Relaxed structures from a DFT study of the Si-terminated fluorite CoSi2(111) / 4 atomic planes of bcc W(110) / Si-terminated fluorite CoSi2(111) junction

They can include metastable forms and reference structures, such as a clean host or a free molecule. Learned potentials proposed many of the starting structures, and made any amorphous part.

The stack (66 Co, 132 Si and 60 W atoms), relaxed in r2SCAN under constraints:
258
Lattice="10.093 0 0 -1.5109 9.9788 0 0 0 46" pbc="T T F"
Si 5.54 0.801 6.5
Si 9.136 2.048 6.5
Si 2.639 3.296 6.5
Si 6.235 4.543 6.5
Si -0.262 5.79 6.5
Si 3.334 7.038 6.5
Si 6.93 8.285 6.5
Si 0.433 9.532 6.5
Co 3.378 1.22 7.237
Co 6.974 2.468 7.237
Co 0.477 3.715 7.237
Co 4.073 4.962 7.237
Co 7.669 6.21 7.237
Co 1.172 7.457 7.237
Co 4.768 8.704 7.237
Co 8.364 9.952 7.237
Si 7.712 0.392 7.974
Si 1.215 1.64 7.974
Si 4.811 2.887 7.974
Si 8.407 4.134 7.974
Si 1.91 5.382 7.974
Si 5.506 6.629 7.974
Si -0.991 7.876 7.974
Si 2.605 9.124 7.974
Si 3.379 1.222 9.538
Si 6.975 2.469 9.538
Si 0.478 3.717 9.538
Si 4.074 4.964 9.538
Si 7.67 6.211 9.538
Si 1.173 7.459 9.538
Si 4.769 8.706 9.538
Si 8.365 9.954 9.538
Co 7.714 0.394 10.275
Co 1.217 1.641 10.275
Co 4.813 2.889 10.275
Co 8.409 4.136 10.275
Co 1.912 5.383 10.275
Co 5.508 6.631 10.275
Co -0.989 7.878 10.275
Co 2.607 9.126 10.275
Si 5.551 0.813 11.012
Si 9.147 2.061 11.012
Si 2.65 3.308 11.012
Si 6.246 4.556 11.012
Si -0.251 5.803 11.012
Si 3.345 7.05 11.012
Si 6.941 8.298 11.012
Si 0.444 9.545 11.012
Si 7.739 0.381 12.566
Si 1.188 1.635 12.557
Si 4.819 2.911 12.553
Si 8.44 4.179 12.579
Si 1.895 5.432 12.574
Si 5.489 6.636 12.565
Si -0.976 7.843 12.589
Si 2.577 9.107 12.557
Co 5.552 0.778 13.256
Co 9.151 2.095 13.326
Co 2.605 3.331 13.272
Co 6.276 4.581 13.316
Co 3.318 7.081 13.35
Co 6.957 8.246 13.325
Co 0.417 9.522 13.331
Co -0.21 5.817 13.471
Si 3.359 1.216 13.892
Si 6.956 2.476 14.017
Si 4.107 4.987 13.991
Si 8.333 9.965 14.033
Si 4.819 8.681 14.09
Si 0.457 3.733 14.162
Si 7.717 6.193 14.158
Si 1.197 7.518 14.234
Si 5.636 0.699 15.426
Si 2.571 3.516 15.449
Si 9.044 2.112 15.538
Si 6.3 4.577 15.576
Si 3.41 7.046 15.573
Si 6.974 8.118 15.589
Si 0.329 9.623 15.558
Si -0.183 5.84 15.76
Co 3.554 1.556 16.067
Co 6.914 2.442 16.33
Co 4.126 4.987 16.263
Co 8.165 9.941 16.304
Co 4.99 8.646 16.473
Co 7.765 6.154 16.637
Co 0.475 3.787 16.768
Co 1.205 7.588 16.751
Si -1.048 7.999 17.092
Si 7.684 0.548 17.247
Si 4.972 3.081 17.194
Si 2.103 5.423 17.212
Si 5.605 6.428 17.24
Si 8.237 3.997 17.251
Si 0.239 1.666 17.546
Si 2.936 0.11 17.601
Co 5.342 0.728 17.585
Si 2.422 2.618 17.612
Si 3.219 8.311 17.628
W -0.368 5.888 18.555
W 6.838 2.613 19.185
W 4.432 4.672 19.191
W 7.113 5.272 19.286
W 7.465 7.885 19.268
W 9.162 0.551 19.443
W 9.42 3.284 19.416
W 4.775 7.323 19.448
W -0.071 8.549 19.41
W 4.21 2.022 19.489
W 1.826 4.07 19.483
W 2.125 6.697 19.454
W 5.101 9.905 19.514
W 1.654 1.267 19.587
W 2.467 9.336 19.693
W 5.659 3.636 21.595
W 8.256 4.299 21.575
W 5.935 6.281 21.597
W 8.539 6.959 21.553
W 5.414 0.993 21.738
W 7.993 1.634 21.675
W 0.481 2.311 21.739
W 3.066 2.989 21.748
W 0.724 5.006 21.674
W 3.336 5.639 21.682
W 6.235 8.942 21.705
W -1.28 9.618 21.744
W 2.807 0.332 21.844
W 1.008 7.647 21.752
W 3.626 8.299 21.766
W 7.1 5.284 23.831
W 6.841 2.627 23.926
W 9.426 3.305 23.935
W 4.493 4.622 23.936
W -0.416 5.977 23.931
W 4.771 7.296 23.908
W 7.388 7.947 23.923
W 9.183 0.609 24.001
W 1.915 3.981 23.999
W 2.161 6.652 23.97
W 5.06 9.955 23.993
W 1.652 1.316 24.1
W 4.248 1.979 24.079
W -0.142 8.635 24.122
W 2.461 9.314 24.077
W 5.929 6.258 25.981
W 8.253 4.348 26.087
W 8.081 1.545 26.191
W 5.697 3.593 26.185
W 0.745 5.065 26.231
W 3.296 5.69 26.16
W 3.621 8.271 26.227
W 6.271 8.897 26.22
W 0.487 2.331 26.258
W 8.468 7.045 26.264
W 2.795 0.344 26.389
W 0.932 7.71 26.406
W 5.475 0.943 26.484
W 3.069 3.003 26.489
W -1.329 9.707 27.119
Si 5.178 7.283 28.047
Si 7.485 2.997 28.062
Si -0.425 3.949 28.129
Co 4.565 4.888 28.089
Si 6.972 5.504 28.074
Si 1.671 1.619 28.423
Si 2.223 5.069 28.427
Si 2.791 9.167 28.435
Si 7.804 0.192 28.462
Si 4.934 2.535 28.48
Si -0.649 7.596 28.582
Co 9.433 1.828 28.906
Co 7.191 8.008 28.924
Co 0.631 9.441 29.037
Co 3.406 6.949 29.201
Co 2.993 3.175 29.345
Co 5.782 0.63 29.411
Co 0.231 5.654 29.37
Co 6.353 4.059 29.608
Si 8.579 9.755 29.914
Si 3.607 1.039 30.099
Si 0.864 3.504 30.136
Si 8.067 5.972 30.116
Si 1.422 7.477 30.086
Si 4.986 8.55 30.101
Si 7.338 2.099 30.225
Si 4.272 4.917 30.248
Si 7.198 8.079 31.441
Si 9.45 1.884 31.513
Si 0.679 9.403 31.516
Si 0.063 5.632 31.641
Si 3.577 6.915 31.584
Si 5.799 0.63 31.683
Si 2.951 3.141 31.657
Si 6.547 4.402 31.782
Co 8.606 9.779 32.204
Co 0.756 3.522 32.348
Co 7.979 6.075 32.343
Co 1.439 7.35 32.349
Co 5.078 8.515 32.324
Co 3.631 1.036 32.358
Co 7.301 2.287 32.402
Co 4.354 4.84 32.419
Si 8.011 0.186 33.1
Si 1.467 1.438 33.095
Si 5.087 2.706 33.121
Si 8.718 3.982 33.118
Si 2.167 5.237 33.108
Si 5.819 6.489 33.117
Si -0.721 7.753 33.085
Si 2.907 8.96 33.109
Si 3.661 1.062 34.662
Si 7.257 2.31 34.662
Si 0.76 3.557 34.662
Si 4.356 4.804 34.662
Si 7.952 6.052 34.662
Si 1.455 7.299 34.662
Si 5.051 8.546 34.662
Si -1.446 9.794 34.662
Co 7.995 0.234 35.399
Co 1.498 1.482 35.399
Co 5.094 2.729 35.399
Co 8.69 3.976 35.399
Co 2.193 5.224 35.399
Co 5.789 6.471 35.399
Co -0.708 7.719 35.399
Co 2.888 8.966 35.399
Si 5.832 0.654 36.137
Si 9.429 1.901 36.137
Si 2.931 3.149 36.137
Si 6.528 4.396 36.137
Si 0.031 5.643 36.137
Si 3.627 6.891 36.137
Si 7.223 8.138 36.137
Si 0.726 9.385 36.137
Si 7.997 0.236 37.7
Si 1.5 1.484 37.7
Si 5.096 2.731 37.7
Si 8.692 3.978 37.7
Si 2.195 5.226 37.7
Si 5.791 6.473 37.7
Si -0.706 7.72 37.7
Si 2.89 8.968 37.7
Co 5.834 0.656 38.437
Co 9.43 1.903 38.437
Co 2.933 3.15 38.437
Co 6.529 4.398 38.437
Co 0.032 5.645 38.437
Co 3.628 6.892 38.437
Co 7.224 8.14 38.437
Co 0.727 9.387 38.437
Si 3.671 1.075 39.174
Si 7.268 2.322 39.174
Si 0.771 3.57 39.174
Si 4.367 4.817 39.174
Si 7.963 6.064 39.174
Si 1.466 7.312 39.174
Si 5.062 8.559 39.174
Si -1.435 9.807 39.174

One of the parted halves (32 Co, 64 Si and 60 W atoms), relaxed in r2SCAN with the first 48 atoms held:
156
Lattice="10.093 0 0 -1.5109 9.9788 0 0 0 46" pbc="T T F"
Si 5.741 0.808 6.5
Si 9.337 2.055 6.5
Si 2.84 3.302 6.5
Si 6.436 4.55 6.5
Si -0.061 5.797 6.5
Si 3.535 7.044 6.5
Si 7.131 8.292 6.5
Si 0.634 9.539 6.5
Co 3.578 1.227 7.237
Co 7.175 2.474 7.237
Co 0.677 3.722 7.237
Co 4.274 4.969 7.237
Co 7.87 6.216 7.237
Co 1.373 7.464 7.237
Co 4.969 8.711 7.237
Co 8.565 9.958 7.237
Si 7.913 0.399 7.974
Si 1.416 1.646 7.974
Si 5.012 2.894 7.974
Si 8.608 4.141 7.974
Si 2.111 5.388 7.974
Si 5.707 6.636 7.974
Si -0.79 7.883 7.974
Si 2.806 9.13 7.974
Si 3.58 1.229 9.538
Si 7.176 2.476 9.538
Si 0.679 3.723 9.538
Si 4.275 4.971 9.538
Si 7.871 6.218 9.538
Si 1.374 7.466 9.538
Si 4.97 8.713 9.538
Si 8.566 9.96 9.538
Co 7.915 0.401 10.275
Co 1.417 1.648 10.275
Co 5.014 2.896 10.275
Co 8.61 4.143 10.275
Co 2.113 5.39 10.275
Co 5.709 6.638 10.275
Co -0.788 7.885 10.275
Co 2.808 9.132 10.275
Si 5.752 0.82 11.012
Si 9.348 2.068 11.012
Si 2.851 3.315 11.012
Si 6.447 4.562 11.012
Si -0.05 5.81 11.012
Si 3.546 7.057 11.012
Si 7.142 8.304 11.012
Si 0.645 9.552 11.012
Si 7.917 0.398 12.577
Si 1.427 1.62 12.574
Si 5.002 2.878 12.565
Si 8.654 4.155 12.568
Si 2.114 5.388 12.578
Si 5.717 6.68 12.569
Si -0.776 7.896 12.579
Si 2.782 9.134 12.574
Co 5.731 0.785 13.335
Co 9.383 2.062 13.323
Co 2.828 3.281 13.337
Co 6.469 4.583 13.254
Co -0.035 5.84 13.339
Co 3.543 7.082 13.323
Co 7.176 8.317 13.339
Co 0.641 9.54 13.356
Si 7.188 2.489 13.918
Si 4.296 4.976 13.922
Si 0.007 0 14.126
Si 3.58 1.216 14.121
Si 0.681 3.756 14.087
Si 7.887 6.224 14.072
Si 1.402 7.481 14.128
Si 5.013 8.708 14.088
Si 6.458 4.553 15.482
Si 5.724 0.766 15.583
Si 9.322 2.097 15.572
Si 2.819 3.261 15.587
Si -0.039 5.833 15.587
Si 3.6 7.018 15.573
Si 7.184 8.301 15.587
Si 0.653 9.543 15.613
Co 7.127 2.455 16.148
Co 4.281 4.9 16.155
Co 0.592 3.87 16.485
Co 7.893 6.217 16.47
Co 5.15 8.629 16.482
Co 3.518 1.132 16.588
Co 1.403 7.495 16.609
Co -1.482 9.971 16.603
Si -0.791 7.859 16.844
Si 5.052 2.917 16.921
Si 2.228 5.383 16.95
Si 3.064 9.016 16.946
Si 7.907 0.501 16.954
Si 1.277 1.865 16.957
Si 8.41 4.084 17.013
Si 5.711 6.411 17.013
W -0.33 5.995 18.741
W 7.415 8.017 18.761
W 6.934 2.667 18.905
W 4.55 4.723 18.918
W 7.161 5.349 19.006
W 6.62 0.019 19.091
W 9.273 0.681 19.109
W 4.324 2.049 19.129
W 9.551 3.307 19.102
W 1.975 4.015 19.083
W 2.232 6.74 19.109
W 4.784 7.403 19.108
W -0.088 8.649 19.07
W 1.781 1.293 19.199
W 2.447 9.399 19.2
W 8.594 7.009 21.192
W 8.048 1.696 21.325
W 5.743 3.696 21.281
W 8.333 4.355 21.251
W 0.828 5.022 21.285
W 3.419 5.675 21.326
W 6.008 6.355 21.258
W 1.08 7.66 21.343
W 6.279 9.011 21.29
W -1.244 9.658 21.343
W 2.872 0.358 21.429
W 5.47 1.037 21.36
W 0.553 2.345 21.376
W 3.156 3.026 21.359
W 3.675 8.342 21.379
W 6.629 0.026 23.623
W 9.208 0.685 23.621
W 4.311 2.029 23.63
W 6.9 2.695 23.597
W 9.484 3.359 23.605
W 1.983 4.02 23.622
W 4.581 4.689 23.598
W 7.169 5.353 23.57
W -0.345 6.007 23.585
W 2.249 6.67 23.621
W 4.851 7.342 23.607
W 7.431 8 23.587
W -0.078 8.661 23.625
W 1.708 1.357 23.653
W 2.525 9.334 23.653
W 5.473 1.025 25.849
W 8.055 1.687 25.83
W 0.545 2.359 25.84
W 3.144 3.026 25.849
W 5.738 3.688 25.82
W 8.321 4.353 25.82
W 0.815 5.019 25.83
W 3.413 5.678 25.831
W 6.01 6.34 25.821
W 8.591 7.005 25.818
W 1.086 7.668 25.849
W 3.691 8.334 25.839
W 6.279 8.997 25.831
W -1.232 9.664 25.849
W 2.873 0.355 25.85

One of the parted halves (32 Co and 64 Si atoms), relaxed in r2SCAN with the first 48 atoms held:
96
Lattice="10.093 0 0 -1.5109 9.9788 0 0 0 46" pbc="T T F"
Si 3.552 1.195 33.899
Si 7.148 2.442 33.899
Si 0.651 3.69 33.899
Si 4.247 4.937 33.899
Si 7.843 6.184 33.899
Si 1.346 7.432 33.899
Si 4.942 8.679 33.899
Si 8.538 9.926 33.899
Co 7.886 0.367 34.636
Co 1.389 1.614 34.636
Co 4.986 2.862 34.636
Co 8.582 4.109 34.636
Co 2.085 5.356 34.636
Co 5.681 6.604 34.636
Co -0.816 7.851 34.636
Co 2.78 9.098 34.636
Si 5.724 0.786 35.373
Si 9.32 2.034 35.373
Si 2.823 3.281 35.373
Si 6.419 4.528 35.373
Si -0.078 5.776 35.373
Si 3.518 7.023 35.373
Si 7.114 8.27 35.373
Si 0.617 9.518 35.373
Si 7.888 0.369 36.937
Si 1.391 1.616 36.937
Si 4.987 2.863 36.937
Si 8.583 4.111 36.937
Si 2.086 5.358 36.937
Si 5.682 6.606 36.937
Si -0.815 7.853 36.937
Si 2.781 9.1 36.937
Co 5.726 0.788 37.674
Co 9.322 2.035 37.674
Co 2.825 3.283 37.674
Co 6.421 4.53 37.674
Co -0.076 5.778 37.674
Co 3.52 7.025 37.674
Co 7.116 8.272 37.674
Co 0.619 9.52 37.674
Si 3.563 1.208 38.411
Si 7.159 2.455 38.411
Si 0.662 3.702 38.411
Si 4.258 4.95 38.411
Si 7.854 6.197 38.411
Si 1.357 7.444 38.411
Si 4.953 8.692 38.411
Si 8.549 9.939 38.411
Si 7.878 0.342 27.982
Si 1.382 1.589 27.983
Si 4.978 2.836 27.983
Si 8.574 4.084 27.981
Si 2.077 5.331 27.983
Si 5.673 6.578 27.983
Si -0.825 7.826 27.983
Si 2.772 9.073 27.984
Co 5.716 0.758 28.595
Co 9.312 2.005 28.594
Co 2.815 3.253 28.594
Co 6.411 4.5 28.593
Co -0.086 5.748 28.594
Co 3.51 6.995 28.594
Co 7.105 8.242 28.594
Co 0.608 9.49 28.594
Si 3.553 1.176 29.305
Si 7.149 2.423 29.305
Si 0.652 3.67 29.305
Si 4.249 4.917 29.305
Si 7.844 6.165 29.305
Si 1.347 7.412 29.305
Si 4.943 8.66 29.306
Si 8.539 9.907 29.305
Si 5.717 0.76 30.87
Si 9.313 2.008 30.869
Si 2.816 3.255 30.869
Si 6.412 4.502 30.869
Si -0.085 5.75 30.869
Si 3.511 6.997 30.869
Si 7.107 8.244 30.869
Si 0.61 9.492 30.869
Co 3.555 1.177 31.609
Co 7.151 2.424 31.609
Co 0.654 3.672 31.609
Co 4.25 4.919 31.609
Co 7.846 6.166 31.609
Co 1.349 7.414 31.609
Co 4.945 8.661 31.609
Co 8.541 9.908 31.609
Si 7.89 0.348 32.32
Si 1.393 1.595 32.32
Si 4.989 2.843 32.32
Si 8.585 4.09 32.32
Si 2.088 5.337 32.32
Si 5.684 6.585 32.32
Si -0.813 7.832 32.32
Si 2.783 9.079 32.32
